Relaxed point defects in Ta2CdO6 (P42/mnm)

Each is one defect in a periodic cell, named by the atoms that it adds and removes. Nearby atoms may have rearranged, and its site needn't be the most stable one. Unless it was free, the lattice is the bulk crystal's, which may come from another functional.

One interstitial He atom (Cd8HeO48Ta16), relaxed in r2SCAN with the lattice free:
73
Lattice="9.664 -0.0052 0 -0.0052 9.7961 0.0001 -4.8294 -4.8953 9.4495" pbc="T T T"
He 2.411 0.005 0.019
Cd 9.603 0.068 0.02
O 6.376 1.589 0.02
O 1.383 1.825 0.02
O 3.329 3.297 0.02
O 8.112 3.3 0.02
Cd 4.833 4.923 0.02
Cd 9.648 4.878 0.02
O 1.487 6.51 0.02
O 6.369 6.502 0.02
O 3.434 7.982 0.02
O 8.105 8.213 0.02
Cd 4.877 9.734 0.02
Ta 2.407 2.491 1.607
Ta 7.235 2.452 1.613
Ta 2.411 7.315 1.607
Ta 7.247 7.35 1.613
O 3.757 1.032 1.777
O 8.6 1.03 1.837
O 5.877 3.871 1.82
O 3.754 5.885 1.85
O 8.604 5.931 1.82
O 1.06 8.774 1.777
O 5.881 8.771 1.837
O 1.063 3.922 1.85
O -1.352 -1.421 2.942
O 3.454 -1.418 2.925
O 1.368 1.428 2.926
O 6.174 1.432 2.942
O -1.37 3.488 2.945
O 6.187 6.319 2.944
O 3.466 3.471 2.969
O 1.351 6.336 2.969
Ta 0.024 -0.01 3.138
Ta 4.8 0.02 3.138
Ta -0.016 4.915 3.171
Ta 4.834 4.892 3.171
Cd 2.436 -2.456 4.748
Cd 7.221 -2.434 4.74
O 0.894 -0.85 4.728
O 5.684 -0.838 4.729
O -0.861 0.849 4.729
O 3.928 0.861 4.728
Cd -2.399 2.444 4.74
Cd 2.386 2.467 4.748
O 5.723 4.046 4.762
O 0.849 4.063 4.761
O 3.968 5.744 4.761
O -0.906 5.761 4.762
Ta 0.004 -0.003 6.318
Ta 4.817 0.015 6.318
Ta -0.036 4.922 6.352
Ta 4.852 4.886 6.352
O -1.364 -1.425 6.52
O 3.465 -1.413 6.545
O 1.357 1.424 6.545
O 6.186 1.436 6.52
O 3.477 3.474 6.547
O 1.34 6.332 6.546
O -1.381 3.483 6.564
O 6.198 6.324 6.563
O -3.766 -0.973 7.639
O -1.076 0.99 7.639
O -1.072 -3.863 7.712
O 3.771 -3.866 7.652
O 1.047 -1.024 7.668
O 3.775 1.035 7.669
O -3.77 3.879 7.712
O 1.051 3.877 7.652
Ta -2.423 -2.404 7.881
Ta 2.405 -2.443 7.876
Ta -2.419 2.42 7.881
Ta 2.417 2.454 7.876
